Relaxed surfaces of Nb3C2N (P-3m1)

Miller indices refer to the conventional cell with roughly a = 3.2 Å, c = 7.7 Å. A slab's termination, or an adsorbate's site, needn't be the most stable one. Unless it was free, the lattice is the bulk crystal's, which may come from another functional.

A (01-12) slab (10 C, 5 N and 15 Nb atoms), relaxed in r2SCAN:
30
Lattice="3.1517 0 0 0 9.4686 0 0 0 23.7343" pbc="T T F"
C 0 3.108 7.317
C 0 6.351 7.328
N 0 9.465 7.312
Nb 1.576 4.71 7.544
Nb 1.576 7.863 7.531
Nb 1.576 1.61 7.582
Nb 0 3.174 9.629
C 1.576 4.733 9.624
C 1.576 7.888 9.619
Nb 0 9.455 9.617
N 1.576 1.599 9.666
Nb 0 6.31 9.656
Nb 1.576 4.76 11.786
C 0 0.005 11.857
Nb 1.576 1.534 11.948
N 0 3.147 11.867
C 0 6.289 11.877
Nb 1.576 7.882 11.867
C 1.576 1.562 14.11
Nb 0 3.121 14.106
N 1.576 4.695 14.069
Nb 0 6.309 14.118
C 1.576 7.875 14.116
Nb 0 9.453 14.078
Nb 1.576 1.584 16.191
Nb 1.576 4.684 16.152
Nb 1.576 7.9 16.203
C 0 3.186 16.417
N 0 6.298 16.422
C 0 9.413 16.407

A (01-13) slab (24 C, 12 N and 36 Nb atoms), relaxed in r2SCAN:
72
Lattice="6.3035 0 0 -1.5759 11.2652 0 0 0 26.027" pbc="T T F"
N 4.725 10.935 7.503
C 1.576 8.141 7.912
Nb -0.086 9.593 7.865
Nb 3.231 9.616 7.874
C 4.723 8.113 7.976
Nb 0.025 6.576 8.49
Nb 3.12 6.601 8.482
C 1.568 5.011 8.564
C 4.72 5.008 8.658
N 1.586 1.986 9.066
Nb 0.032 3.549 9.149
Nb 3.088 3.589 9.148
N 4.729 2.011 9.222
Nb 0.05 0.552 9.429
Nb 3.133 0.604 9.648
C 0.005 10.175 9.83
C 3.141 10.194 9.844
Nb 1.57 8.588 10.234
Nb 4.712 8.605 10.257
C -0.002 7.051 10.505
C 3.146 7.077 10.507
Nb 1.608 5.557 10.839
Nb 4.702 5.582 10.837
N -0.014 4.006 11.165
N 3.176 3.997 11.177
Nb 1.572 2.397 11.379
Nb 4.754 2.342 11.483
C -0.002 0.885 11.733
C 3.154 0.873 11.75
Nb -0.019 10.622 12.012
Nb 3.163 10.582 12.056
C 1.569 9.05 12.394
C 4.736 9.048 12.419
Nb 0 7.535 12.601
Nb 3.158 7.523 12.628
N 4.742 5.943 13.021
N 1.561 5.961 13.006
Nb 0 4.369 13.426
Nb 3.146 4.381 13.399
C 1.567 2.856 13.608
C 4.734 2.854 13.633
Nb 0.019 1.282 14.015
Nb 3.141 1.322 13.971
C 0.002 11.019 14.294
C 3.15 11.031 14.277
Nb 1.55 9.562 14.544
Nb 4.732 9.507 14.648
N 3.127 7.907 14.85
N 0.014 7.898 14.862
Nb 1.601 6.322 15.19
Nb 4.695 6.348 15.188
C 3.157 4.827 15.52
C 0.002 4.853 15.522
Nb 1.591 3.299 15.77
Nb 4.734 3.316 15.793
C -0.005 1.729 16.197
C 3.163 1.71 16.183
Nb 4.747 0.035 16.379
Nb 1.526 0.087 16.598
N 1.575 9.893 16.805
Nb 3.215 8.315 16.879
Nb -0.032 8.356 16.878
N 4.718 9.919 16.961
C 1.583 6.896 17.369
Nb -0.025 5.328 17.537
Nb 3.184 5.303 17.545
C 4.736 6.893 17.463
C 1.581 3.792 18.051
C 4.728 3.764 18.115
Nb 0.086 2.312 18.162
Nb 3.072 2.288 18.153
N 1.579 0.969 18.524

A (01-11) slab (20 C, 10 N and 30 Nb atoms), relaxed in r2SCAN:
60
Lattice="6.3035 0 0 -1.5759 8.2039 0 0 0 27.65" pbc="T T F"
N -0.021 0.289 7.577
Nb 1.501 1.595 8.062
Nb 4.817 1.591 8.068
C 3.153 3.021 8.16
C -0.003 3.062 8.201
Nb 1.59 4.498 8.84
Nb 4.7 4.473 8.84
C 0.011 6.041 9.02
C 3.147 6.053 9.003
Nb 4.757 7.4 9.346
Nb 1.583 7.41 9.598
N 1.589 0.818 9.912
N 4.711 0.912 9.947
Nb 0.074 2.391 10.463
Nb 3.078 2.42 10.451
C 4.732 3.897 10.815
C 1.57 3.986 10.82
Nb -0.014 5.457 11.306
Nb 3.174 5.466 11.313
C 4.733 6.97 11.627
C 1.575 7.009 11.66
Nb 1.517 0.275 12.029
Nb 4.789 0.247 12.065
N -0.01 1.82 12.605
N 3.163 1.8 12.602
Nb 1.568 3.376 12.859
Nb 4.72 3.401 12.919
C 0.001 4.825 13.447
C 3.144 4.817 13.438
Nb 1.579 6.372 13.807
Nb 4.724 6.372 13.843
C -0.001 7.919 14.203
C 3.159 7.928 14.212
Nb 3.16 1.14 14.731
Nb 0.008 1.165 14.791
N 1.586 2.72 15.045
N 4.716 2.741 15.048
Nb 0.059 4.266 15.621
Nb 3.09 4.293 15.585
C 4.728 5.735 15.99
C 1.571 5.775 16.023
Nb 0.014 7.287 16.344
Nb 3.129 7.278 16.337
C 0.006 0.555 16.83
C 3.148 0.644 16.835
Nb 1.502 2.149 17.187
Nb 4.801 2.12 17.199
N 3.168 3.629 17.703
N -0.013 3.723 17.738
Nb 4.72 5.334 18.052
Nb 1.547 5.344 18.304
C -0.011 6.703 18.63
C 3.156 6.692 18.647
Nb 6.289 0.042 18.81
Nb 3.179 0.068 18.81
C 1.578 1.479 19.449
C 4.727 1.519 19.49
Nb 0.075 2.946 19.588
Nb 3.062 2.95 19.582
N 1.597 4.251 20.073
